Relaxed point defects in TaMoReW (F-43m)

Each is one defect in a periodic cell, named by the atoms that it adds and removes. Nearby atoms may have rearranged, and its site needn't be the most stable one. Unless it was free, the lattice is the bulk crystal's, which may come from another functional.

One Ta vacancy (Mo16Re16Ta15W16), relaxed in r2SCAN:
63
Lattice="-6.3402 6.3402 -6.3402 6.3402 6.3402 -6.3402 6.3402 -6.3402 -6.3402" pbc="T T T"
W 4.753 4.753 -14.265
Ta 3.161 3.161 -12.683
Re 6.34 3.17 -12.68
Re 3.17 6.34 -12.68
Mo 1.559 1.559 -11.122
W 4.756 1.587 -11.093
Mo 7.924 1.589 -11.092
W 1.587 4.756 -11.093
Mo 4.752 4.752 -11.097
Mo 1.589 7.924 -11.092
Re 0 0 -9.55
Ta 3.161 -0.003 -9.519
Re 6.34 0 -9.51
Ta 9.519 0.003 -9.519
Ta -0.003 3.161 -9.519
Re 3.168 3.168 -9.512
Ta 6.338 3.179 -9.502
Re 0 6.34 -9.51
Ta 3.179 6.338 -9.502
Ta 0.003 9.519 -9.519
Mo 1.589 -1.589 -7.924
W 4.753 -1.585 -7.928
Mo 7.929 -1.584 -7.929
Mo -1.589 1.589 -7.924
W 1.587 1.587 -7.925
Mo 4.752 1.584 -7.929
W 7.928 1.585 -7.928
W -1.585 4.753 -7.928
Mo 1.584 4.752 -7.929
W 4.785 4.785 -7.896
Mo -1.584 7.929 -7.929
W 1.585 7.928 -7.928
Ta 3.179 -3.179 -6.338
Re 6.34 -3.209 -6.34
Ta 0 0 -6.34
Re 3.17 0 -6.34
Ta 6.34 0 -6.34
Ta -3.179 3.179 -6.338
Re 0 3.17 -6.34
Ta 3.179 3.179 -6.343
Re 6.34 3.209 -6.34
Re -3.209 6.34 -6.34
Ta 0 6.34 -6.34
Re 3.209 6.34 -6.34
W 4.785 -4.785 -4.785
W 1.587 -1.587 -4.756
Mo 4.752 -1.584 -4.752
W -1.587 1.587 -4.756
Mo 1.589 1.589 -4.757
W 4.753 1.585 -4.753
W -4.785 4.785 -4.785
Mo -1.584 4.752 -4.752
W 1.585 4.753 -4.753
Mo 4.781 4.781 -4.781
Re 3.168 -3.168 -3.168
Ta 3.161 0.003 -3.161
Re -3.168 3.168 -3.168
Ta 0.003 3.161 -3.161
Re 3.172 3.172 -3.172
Re 0 0 -3.131
Mo 1.559 -1.559 -1.559
Mo -1.559 1.559 -1.559
W 1.555 1.555 -1.555

One W vacancy (Mo16Re16Ta16W15), relaxed in r2SCAN:
63
Lattice="-6.3402 6.3402 -6.3402 6.3402 6.3402 -6.3402 6.3402 -6.3402 -6.3402" pbc="T T T"
Ta 6.343 3.167 -15.837
Ta 3.167 6.343 -15.837
W 4.755 4.755 -14.265
Re 3.158 0.003 -12.677
Ta 6.327 0.003 -12.678
Re 9.482 0.029 -12.652
Re 0.003 3.158 -12.677
Ta 3.167 3.167 -12.694
Re 6.343 3.167 -12.668
Ta 0.003 6.327 -12.678
Re 3.167 6.343 -12.668
Re 0.029 9.482 -12.652
Mo 1.581 1.581 -11.099
W 4.761 1.594 -11.087
Mo 7.921 1.589 -11.091
W 11.101 1.577 -11.104
W 7.917 4.75 -11.087
W 1.594 4.761 -11.087
Mo 4.755 4.755 -11.082
Mo 1.589 7.921 -11.091
W 4.75 7.917 -11.087
W 1.577 11.101 -11.104
Ta 6.343 -3.157 -9.513
Re 0.003 0.003 -9.522
Ta 3.167 -0.013 -9.513
Re 6.343 0.012 -9.514
Re 3.141 3.141 -9.539
Ta -0.013 3.167 -9.513
Re 9.498 3.167 -9.514
Ta -3.157 6.343 -9.513
Re 0.012 6.343 -9.514
Re 3.167 9.498 -9.514
Ta 6.265 3.245 -9.435
Ta 3.245 6.265 -9.435
Mo 1.585 -1.585 -7.925
W 4.755 -1.585 -7.925
Mo 7.925 -1.585 -7.925
Mo -1.585 1.585 -7.925
W 1.594 1.594 -7.92
Mo 4.755 1.598 -7.925
W 7.917 1.594 -7.931
W -1.585 4.755 -7.925
Mo 1.598 4.755 -7.925
Mo 7.912 4.755 -7.925
Mo -1.585 7.925 -7.925
W 1.594 7.917 -7.931
Mo 4.755 7.912 -7.925
Ta 0.003 0.003 -6.354
Ta 3.245 3.245 -6.416
Ta 6.265 6.265 -6.416
Ta 3.167 -3.157 -6.337
Re 3.167 0.012 -6.337
Ta -3.157 3.167 -6.337
Re 0.012 3.167 -6.337
Mo 4.755 -1.585 -4.755
Mo 1.589 1.589 -4.759
W 4.75 1.594 -4.764
W 1.594 4.75 -4.764
Mo -1.585 4.755 -4.755
Mo 4.755 4.755 -4.768
Re 0.029 0.029 -3.199
Re 3.167 3.167 -3.182
W 1.577 1.577 -1.579

One Mo vacancy (Mo15Re16Ta16W16), relaxed in r2SCAN:
63
Lattice="-6.3402 6.3402 -6.3402 6.3402 6.3402 -6.3402 6.3402 -6.3402 -6.3402" pbc="T T T"
Re 6.327 6.327 -15.873
Mo 7.928 4.747 -14.26
W 4.75 4.75 -14.264
Mo 4.747 7.928 -14.26
Ta 3.174 3.174 -12.697
Re 6.344 3.169 -12.68
Ta 9.516 3.162 -12.68
Re 3.169 6.344 -12.68
Ta 6.338 6.338 -12.679
Ta 3.162 9.516 -12.68
Ta 1.529 1.529 -11.151
W 4.749 1.586 -11.094
Mo 7.919 1.587 -11.093
W 11.114 1.562 -11.119
W 1.586 4.749 -11.094
Mo 4.754 4.754 -11.1
W 7.926 4.752 -11.097
Mo 1.587 7.919 -11.093
W 4.752 7.926 -11.097
W 1.562 11.114 -11.119
Ta 3.174 -0.016 -9.507
Re 6.344 0 -9.512
Ta 9.516 0 -9.518
Ta -0.016 3.174 -9.507
Re 3.175 3.175 -9.505
Ta 6.339 3.178 -9.502
Re 9.501 3.172 -9.509
Re 0 6.344 -9.512
Ta 3.178 6.339 -9.502
Re 6.339 6.339 -9.474
Ta 0 9.516 -9.518
Re 3.172 9.501 -9.509
W 4.75 -1.584 -7.93
Mo 7.928 -1.58 -7.933
W 1.586 1.586 -7.932
Mo 4.754 1.58 -7.927
W 7.926 1.584 -7.928
W -1.584 4.75 -7.93
Mo 1.58 4.754 -7.927
W 4.778 4.778 -7.903
Mo 7.893 4.779 -7.901
Mo -1.58 7.928 -7.933
W 1.584 7.926 -7.928
Mo 4.779 7.893 -7.901
Re 6.327 -3.193 -6.353
Re -3.193 6.327 -6.353
Re 3.169 0 -6.337
Ta 6.338 0.001 -6.342
Re 0 3.169 -6.337
Ta 3.178 3.178 -6.342
Re 6.339 3.207 -6.341
Ta 0.001 6.338 -6.342
Re 3.207 6.339 -6.341
Mo 4.747 -1.58 -4.752
Mo 1.587 1.587 -4.761
W 4.752 1.584 -4.754
Mo -1.58 4.747 -4.752
W 1.584 4.752 -4.754
Mo 4.779 4.779 -4.787
Ta 3.162 0 -3.164
Ta 0 3.162 -3.164
Re 3.172 3.172 -3.179
W 1.562 1.562 -1.566

One Re vacancy (Mo16Re15Ta16W16), relaxed in r2SCAN:
63
Lattice="-6.3402 6.3402 -6.3402 6.3402 6.3402 -6.3402 6.3402 -6.3402 -6.3402" pbc="T T T"
Re 6.31 6.31 -15.875
W 7.925 1.588 -14.265
W 4.763 4.763 -14.264
W 1.588 7.925 -14.265
Re 3.174 -0.006 -12.671
Ta 6.338 0.014 -12.678
Re -0.006 3.174 -12.671
Ta 3.173 3.173 -12.694
Re 6.338 3.181 -12.678
Ta 9.513 3.156 -12.678
Ta 0.014 6.338 -12.678
Re 3.181 6.338 -12.678
Ta 3.156 9.513 -12.678
W 1.59 -1.579 -11.087
Mo 4.752 -1.584 -11.093
W -1.579 1.59 -11.087
Mo 1.579 1.579 -11.09
W 4.753 1.574 -11.093
Mo 7.928 1.585 -11.096
Mo -1.584 4.752 -11.093
W 1.574 4.753 -11.093
Mo 4.766 4.766 -11.106
Mo 1.585 7.928 -11.096
Re 3.174 -3.159 -9.514
Ta 6.338 -3.168 -9.497
Re 6.331 -0.006 -9.515
Ta 9.497 -0.002 -9.513
Re -3.159 3.174 -9.514
W 3.187 3.187 -9.527
Ta 6.353 3.173 -9.513
Ta -3.168 6.338 -9.497
Re -0.006 6.331 -9.515
Re 6.338 6.338 -9.521
Ta 3.173 6.353 -9.513
Ta -0.002 9.497 -9.513
Ta 3.096 0.07 -9.437
Ta 0.07 3.096 -9.437
Mo 4.755 -4.752 -7.925
Mo 1.584 -1.571 -7.924
W 4.747 -1.579 -7.93
Mo 7.925 -1.585 -7.929
Mo -1.571 1.584 -7.924
Mo 4.749 1.579 -7.919
W -1.579 4.747 -7.93
Mo 1.579 4.749 -7.919
Mo -4.752 4.755 -7.925
W 4.753 4.753 -7.914
Mo -1.585 7.925 -7.929
Ta 0.068 0.068 -6.409
Ta 3.096 3.096 -6.41
Ta 6.338 6.338 -6.354
Re 3.195 -0.03 -6.31
Re -0.03 3.195 -6.31
Re 6.331 3.174 -6.335
Re 3.174 6.331 -6.335
W 1.584 -1.577 -4.763
W -1.577 1.584 -4.763
Mo 1.584 1.584 -4.77
W 4.747 1.59 -4.761
W 1.59 4.747 -4.761
Mo 4.752 4.752 -4.756
Re 3.174 3.174 -3.182
W 1.585 1.585 -1.588
